Relaxed structures from a DFT study of Pt on Ga's site in InGaZnO4 (P2/m)

They can include metastable forms and reference structures, such as a clean host or a free molecule. Learned potentials proposed many of the starting structures, and made any amorphous part.

A periodic cell (Ga23In24O96PtZn24, charge -1), relaxed in DD-r2SCAN (24.7% exact exchange):
168
Lattice="-9.4467 3.2725 -8.5453 -1.9887 -9.8174 8.5453 -7.7065 6.545 8.5453" pbc="T T T"
O -11.406 4.957 -5.354
O -8.532 3.279 -5.28
In -10.403 -0.015 -4.256
In -7.573 1.631 -4.29
In -10.406 3.287 -4.263
O -6.625 -0.003 -3.27
O -12.31 3.255 -3.298
O -9.487 -1.644 -3.14
O -9.458 1.636 -3.137
Zn -12.359 0.036 -1.325
Zn -6.632 0.013 -1.287
Ga -3.806 1.695 -1.264
Zn -12.362 3.272 -1.319
Zn -6.661 3.279 -1.325
Zn -12.374 6.538 -1.288
Ga -9.483 -1.637 -1.211
Ga -9.487 1.643 -1.223
Ga -9.499 4.903 -1.226
Ga -15.229 8.173 -1.204
O -4.677 0.078 -1.141
O -10.401 -3.269 -1.022
O -10.396 0.003 -1.024
O -10.402 3.273 -1.044
O -7.647 -1.635 -0.918
O -13.386 1.652 -0.916
O -7.661 1.651 -0.909
O -13.379 4.895 -0.943
O -4.128 -1.638 0.743
O -9.492 -4.919 0.916
O -9.47 -1.641 0.913
O -9.494 1.653 0.921
O -3.81 1.698 0.917
O -15.183 4.899 0.93
O -9.493 4.902 0.927
O -15.188 8.169 0.911
O -6.767 -3.304 1.011
O -12.484 -3.194 1.018
O -12.463 0.034 1.041
O -6.774 0.024 1.032
O -1.023 0.306 0.962
O -12.46 3.283 1.032
O -6.767 3.283 1.05
O -12.463 6.53 1.021
Pt -1.488 -1.643 1.147
Ga -7.665 -4.924 1.211
Ga -13.385 -1.578 1.223
Ga -7.622 -1.643 1.2
Ga -7.663 1.645 1.233
Ga -13.377 1.661 1.232
Zn -10.543 -6.572 1.288
Zn -10.507 -3.28 1.283
Zn -4.78 -3.307 1.288
Zn -10.488 -0.001 1.285
Zn -4.782 0.031 1.288
Zn -10.507 3.274 1.341
Ga -13.365 4.905 1.261
Zn -16.251 6.548 1.293
O -7.646 -4.905 3.143
O -7.63 -1.647 3.132
O -13.39 -1.626 3.152
O -1.754 -1.638 3.173
O -7.657 1.64 3.165
O -13.381 1.656 3.156
O -13.344 4.905 3.188
O -7.671 4.906 3.185
O -13.367 8.159 3.154
O -10.549 -3.276 3.257
O -4.796 -3.278 3.264
O -10.527 -0.011 3.253
O -4.797 0.015 3.266
O -16.27 3.273 3.273
O -10.54 3.274 3.309
O -4.834 3.282 3.289
O -16.239 6.525 3.27
O -10.545 6.53 3.31
In -6.713 -6.538 4.234
In -9.56 -4.907 4.249
In -9.56 -1.646 4.237
In -3.8 -1.632 4.187
In -12.434 -0.005 4.231
In -6.693 -0.008 4.248
In -3.849 -4.907 4.286
In -12.43 -3.259 4.286
In -6.691 -3.265 4.254
In -15.301 -1.631 4.287
In -15.291 1.639 4.269
In -9.567 1.619 4.293
In -3.854 1.645 4.297
In -12.419 3.272 4.342
In -6.719 3.267 4.298
In -15.278 4.902 4.271
In -9.572 4.902 4.334
In -12.42 6.538 4.345
O -8.589 -3.276 5.247
O -2.863 -3.245 5.249
O -8.576 -0.039 5.243
O -5.784 -8.134 5.349
O -8.595 -6.542 5.252
O -2.878 -6.534 5.28
O -14.321 -3.257 5.284
O -14.318 0.003 5.258
O -11.499 1.581 5.341
O -8.599 3.25 5.299
O -14.336 3.27 5.275
O -11.472 -4.901 5.385
O -5.767 -4.896 5.374
O -11.478 -1.639 5.369
O -5.737 -1.634 5.365
O -17.205 1.636 5.4
O -5.767 1.621 5.389
O -11.453 4.905 5.463
Zn -8.643 -3.294 7.219
Zn -8.642 -0.061 7.22
Zn -14.37 -0.016 7.227
Zn -2.927 -6.494 7.251
Ga -5.777 -4.88 7.302
Ga -11.492 -1.665 7.299
Ga -5.763 -1.628 7.291
Ga -17.208 1.63 7.335
Ga -11.505 1.574 7.277
Ga -5.762 1.627 7.328
Zn -8.647 3.166 7.286
Zn -14.337 3.257 7.261
Zn -8.655 6.64 7.29
O -12.381 3.189 7.397
Ga -11.496 4.905 7.441
O -3.987 -8.084 7.536
O -6.697 -6.493 7.502
O -12.394 -3.289 7.5
O -6.682 -3.249 7.499
O -12.413 -0.053 7.505
O -18.105 -0.002 7.507
O -6.677 -0.006 7.516
O -9.695 1.526 7.509
O -6.66 3.253 7.507
O -9.662 -4.913 7.621
O -3.949 -4.85 7.606
O -9.67 -1.683 7.613
O -15.376 -1.646 7.616
O -15.375 1.618 7.616
O -9.553 4.901 7.671
O -5.765 -4.88 9.463
O -11.483 -1.672 9.476
O -5.759 -1.63 9.471
O -11.503 1.58 9.45
O -8.717 2.954 9.492
O -8.742 -3.302 9.588
O -8.756 -0.081 9.579
O -14.468 -0.018 9.583
Ga -3.999 -8.045 9.823
Ga -9.658 -4.917 9.801
Ga -15.361 -1.654 9.777
Ga -9.66 -1.691 9.791
Zn -12.513 -0.042 9.84
Zn -6.786 0.007 9.842
Ga -9.709 1.498 9.832
Zn -6.803 -6.5 9.859
Zn -12.499 -3.292 9.889
Zn -6.781 -3.252 9.858
O -9.655 -1.657 11.722
O -9.656 1.599 11.739
O -6.829 -3.269 11.83
O -12.515 0.003 11.813
In -11.565 -1.633 12.844
In -8.699 -0.014 12.84
In -8.711 -3.278 12.852
O -7.764 -4.912 13.947
O -10.596 -3.263 13.851

A periodic cell (Ga23In24O96PtZn24, net moment 1 μB), relaxed in r2SCAN:
168
Lattice="-9.5138 3.2959 -8.5977 -2.0024 -9.8877 8.5977 -7.7605 6.5918 8.5977" pbc="T T T"
O -11.484 4.991 -5.392
O -8.607 3.304 -5.324
In -10.485 -0.021 -4.275
In -7.633 1.646 -4.314
In -10.487 3.32 -4.281
O -6.658 -0.002 -3.287
O -12.401 3.283 -3.307
O -9.551 -1.658 -3.159
O -9.538 1.649 -3.164
Zn -12.449 0.03 -1.323
Zn -6.681 0.004 -1.306
Ga -3.831 1.685 -1.254
Zn -12.448 3.294 -1.319
Zn -6.708 3.3 -1.327
Zn -12.469 6.592 -1.292
Ga -9.556 -1.644 -1.216
Ga -9.553 1.651 -1.228
Ga -9.569 4.943 -1.227
Ga -15.35 8.234 -1.219
O -10.483 -3.287 -1.024
O -10.477 0.005 -1.035
O -4.704 0.024 -1.048
O -10.477 3.295 -1.042
O -7.703 -1.645 -0.921
O -7.705 1.649 -0.918
O -13.478 1.663 -0.927
O -13.472 4.931 -0.935
O -3.836 -1.644 0.842
O -9.547 -4.926 0.923
O -9.541 -1.64 0.919
O -9.548 1.653 0.92
O -3.826 1.7 0.921
O -15.298 4.919 0.933
O -9.563 4.94 0.927
O -15.344 8.232 0.928
O -6.77 -3.298 1.018
O -12.559 -3.217 1.02
O -12.543 0.031 1.035
O -6.775 0.005 1.031
O -1.032 0.274 0.986
O -12.54 3.3 1.034
O -6.802 3.297 1.041
O -12.56 6.586 1.026
Ga -7.697 -4.938 1.218
Pt -1.653 -1.653 1.158
Ga -13.477 -1.59 1.233
Ga -7.685 -1.648 1.215
Ga -7.698 1.644 1.229
Ga -13.468 1.666 1.234
Ga -13.456 4.936 1.243
Zn -10.586 -6.569 1.295
Zn -10.578 -3.283 1.299
Zn -4.781 -3.307 1.286
Zn -10.566 0.005 1.303
Zn -4.785 0.015 1.288
Zn -10.571 3.29 1.323
Zn -16.341 6.559 1.303
O -7.699 -4.935 3.158
O -7.696 -1.653 3.154
O -13.484 -1.632 3.175
O -1.811 -1.649 3.181
O -7.707 1.644 3.172
O -13.476 1.66 3.174
O -13.447 4.939 3.189
O -7.719 4.937 3.186
O -13.474 8.229 3.163
O -10.627 -3.292 3.278
O -4.83 -3.29 3.267
O -10.614 -0.002 3.281
O -4.831 0.004 3.27
O -16.379 3.293 3.295
O -10.612 3.293 3.303
O -4.864 3.305 3.299
O -16.364 6.576 3.283
O -10.619 6.581 3.303
In -6.765 -6.587 4.275
In -9.631 -4.936 4.278
In -3.88 -4.944 4.305
In -12.521 -3.275 4.32
In -6.744 -3.289 4.28
In -9.634 -1.652 4.279
In -15.407 -1.642 4.311
In -3.852 -1.644 4.257
In -12.525 0.002 4.285
In -6.745 -0.007 4.276
In -15.397 1.649 4.304
In -9.637 1.634 4.31
In -3.881 1.656 4.316
In -12.508 3.296 4.323
In -6.764 3.289 4.307
In -15.387 4.936 4.302
In -9.632 4.938 4.315
In -12.513 6.587 4.32
O -8.664 -6.587 5.291
O -2.905 -6.588 5.315
O -14.429 -3.28 5.327
O -8.652 -3.297 5.289
O -2.888 -3.274 5.29
O -14.426 0.003 5.313
O -8.644 -0.024 5.288
O -14.415 3.296 5.318
O -8.662 3.279 5.324
O -5.837 -8.226 5.403
O -11.555 -4.931 5.426
O -5.808 -4.934 5.407
O -11.564 -1.642 5.419
O -5.787 -1.647 5.405
O -17.325 1.644 5.439
O -11.586 1.63 5.406
O -5.807 1.635 5.422
O -11.526 4.941 5.477
Zn -2.949 -6.541 7.293
Zn -8.704 -3.315 7.269
Ga -5.808 -1.646 7.35
Zn -8.704 -0.058 7.27
Zn -14.477 -0.012 7.291
Ga -11.586 1.609 7.347
Zn -8.691 3.175 7.298
Zn -14.439 3.296 7.3
Zn -8.695 6.703 7.301
Ga -5.818 -4.923 7.352
Ga -11.577 -1.664 7.362
Ga -5.804 1.629 7.368
Ga -17.323 1.657 7.381
Ga -11.537 4.944 7.421
O -6.744 -6.558 7.549
O -4.004 -8.159 7.605
O -12.493 -3.305 7.561
O -6.734 -3.282 7.551
O -18.238 0.011 7.582
O -12.505 -0.031 7.564
O -6.731 -0.009 7.565
O -9.755 1.555 7.598
O -12.459 3.271 7.552
O -6.717 3.271 7.574
O -9.727 -4.95 7.674
O -3.974 -4.892 7.656
O -15.503 -1.652 7.686
O -9.734 -1.689 7.667
O -15.472 1.651 7.675
O -9.595 4.938 7.714
O -5.806 -4.924 9.517
O -11.566 -1.671 9.526
O -5.799 -1.651 9.521
O -11.579 1.6 9.519
O -8.795 -3.325 9.64
O -8.8 -0.081 9.634
O -14.572 -0.01 9.63
O -8.784 3.016 9.574
Ga -9.72 -4.956 9.838
Ga -15.491 -1.656 9.824
Ga -9.724 -1.703 9.841
Ga -4.012 -8.096 9.878
Zn -6.845 -6.553 9.914
Zn -12.591 -3.308 9.921
Zn -6.826 -3.285 9.913
Zn -12.606 -0.036 9.904
Zn -6.825 -0.012 9.909
Ga -9.764 1.502 9.881
O -9.725 -1.668 11.786
O -9.722 1.611 11.804
O -6.871 -3.292 11.895
O -12.616 -0.004 11.884
In -8.769 -3.302 12.911
In -11.65 -1.647 12.915
In -8.762 -0.017 12.918
O -10.671 -3.296 13.927
O -7.828 -4.947 14.036

A periodic cell (Ga23In24O96PtZn24, charge -1), relaxed in r2SCAN:
168
Lattice="-9.5138 3.2959 -8.5977 -2.0024 -9.8877 8.5977 -7.7605 6.5918 8.5977" pbc="T T T"
O -11.487 4.99 -5.391
O -8.592 3.301 -5.319
In -10.475 -0.016 -4.278
In -7.626 1.642 -4.315
In -10.478 3.311 -4.286
O -6.672 -0.003 -3.282
O -12.398 3.277 -3.311
O -9.553 -1.658 -3.155
O -9.524 1.647 -3.151
Zn -12.447 0.038 -1.33
Zn -6.678 0.013 -1.29
Ga -3.836 1.707 -1.268
Zn -12.45 3.296 -1.324
Zn -6.71 3.303 -1.331
Zn -12.462 6.584 -1.294
Ga -9.551 -1.65 -1.214
Ga -9.555 1.655 -1.224
Ga -9.567 4.938 -1.23
Ga -15.336 8.231 -1.209
O -4.714 0.077 -1.14
O -10.481 -3.294 -1.021
O -10.475 0.002 -1.024
O -10.482 3.298 -1.045
O -7.697 -1.647 -0.922
O -13.478 1.665 -0.919
O -7.711 1.663 -0.911
O -13.472 4.93 -0.942
O -4.141 -1.651 0.755
O -9.565 -4.962 0.921
O -9.539 -1.654 0.917
O -9.563 1.664 0.924
O -3.845 1.71 0.921
O -15.298 4.941 0.935
O -9.563 4.937 0.931
O -15.292 8.227 0.912
O -6.809 -3.328 1.012
O -12.567 -3.217 1.02
O -12.546 0.035 1.043
O -6.814 0.023 1.034
O -1.031 0.309 0.958
O -12.543 3.307 1.033
O -12.544 6.577 1.021
O -6.809 3.306 1.052
Ga -7.72 -4.96 1.215
Ga -7.675 -1.655 1.205
Pt -1.488 -1.655 1.153
Ga -13.478 -1.589 1.226
Ga -13.471 1.673 1.236
Ga -7.715 1.656 1.236
Zn -10.625 -6.632 1.294
Zn -10.58 -3.307 1.287
Zn -4.811 -3.329 1.293
Zn -10.562 -0.003 1.289
Zn -4.812 0.028 1.292
Zn -10.582 3.298 1.345
Ga -13.461 4.941 1.263
Zn -16.374 6.607 1.299
O -7.685 -1.659 3.149
O -7.7 -4.939 3.159
O -13.486 -1.638 3.169
O -1.763 -1.65 3.191
O -13.476 1.669 3.172
O -7.711 1.651 3.181
O -13.438 4.94 3.204
O -7.726 4.941 3.201
O -13.46 8.217 3.171
O -10.623 -3.3 3.269
O -4.83 -3.301 3.277
O -10.602 -0.011 3.265
O -4.831 0.015 3.278
O -16.384 3.296 3.286
O -10.615 3.298 3.321
O -4.867 3.306 3.303
O -16.353 6.571 3.284
O -10.62 6.576 3.323
In -3.828 -1.643 4.214
In -6.76 -6.585 4.26
In -9.627 -4.942 4.273
In -3.875 -4.941 4.312
In -12.518 -3.283 4.311
In -6.738 -3.288 4.282
In -9.628 -1.659 4.263
In -15.408 -1.642 4.314
In -12.522 -0.005 4.256
In -6.74 -0.008 4.275
In -9.635 1.63 4.315
In -15.399 1.651 4.296
In -3.88 1.656 4.322
In -6.766 3.291 4.324
In -15.385 4.937 4.297
In -12.507 3.295 4.367
In -9.638 4.937 4.358
In -12.508 6.585 4.371
O -8.655 -6.588 5.291
O -2.898 -6.581 5.318
O -14.422 -3.281 5.323
O -8.65 -3.3 5.286
O -2.884 -3.266 5.288
O -14.419 0.004 5.297
O -8.638 -0.038 5.281
O -14.436 3.293 5.315
O -8.661 3.272 5.337
O -5.824 -8.192 5.385
O -11.55 -4.935 5.421
O -5.806 -4.932 5.41
O -11.558 -1.651 5.404
O -5.776 -1.645 5.402
O -17.326 1.648 5.436
O -11.578 1.592 5.377
O -5.806 1.632 5.426
O -11.53 4.94 5.501
Zn -2.948 -6.539 7.297
Zn -8.704 -3.318 7.266
Ga -11.574 -1.677 7.348
Ga -5.805 -1.638 7.342
Zn -8.704 -0.062 7.266
Zn -14.473 -0.016 7.275
Ga -11.588 1.585 7.325
Zn -8.709 3.183 7.328
Zn -14.438 3.28 7.31
Zn -8.717 6.693 7.333
Ga -5.819 -4.914 7.351
Ga -17.331 1.64 7.385
Ga -5.805 1.64 7.377
O -12.472 3.213 7.448
Ga -11.573 4.94 7.488
O -4.015 -8.138 7.589
O -6.751 -6.538 7.553
O -12.487 -3.313 7.551
O -6.735 -3.272 7.55
O -12.506 -0.054 7.556
O -18.24 -0.003 7.557
O -6.731 -0.004 7.569
O -9.763 1.534 7.563
O -6.714 3.277 7.555
O -9.728 -4.948 7.672
O -3.973 -4.883 7.656
O -15.48 -1.658 7.662
O -9.735 -1.696 7.663
O -15.481 1.63 7.666
O -9.609 4.937 7.714
O -5.809 -4.915 9.517
O -11.566 -1.684 9.531
O -5.803 -1.641 9.525
O -11.591 1.592 9.507
O -8.779 2.975 9.54
O -8.797 -3.326 9.642
O -8.811 -0.081 9.634
O -14.564 -0.017 9.636
Ga -15.465 -1.665 9.833
Ga -9.725 -1.703 9.846
Ga -4.031 -8.1 9.877
Zn -6.851 -6.545 9.917
Ga -9.724 -4.953 9.856
Zn -12.586 -3.316 9.946
Zn -6.827 -3.275 9.915
Zn -12.601 -0.042 9.898
Zn -6.832 0.01 9.899
Ga -9.781 1.507 9.886
O -9.724 -1.669 11.79
O -9.723 1.613 11.807
O -6.877 -3.292 11.895
O -12.603 0.003 11.879
In -8.772 -3.301 12.93
In -11.646 -1.644 12.92
In -8.76 -0.014 12.917
O -10.671 -3.286 13.941
O -7.818 -4.947 14.035
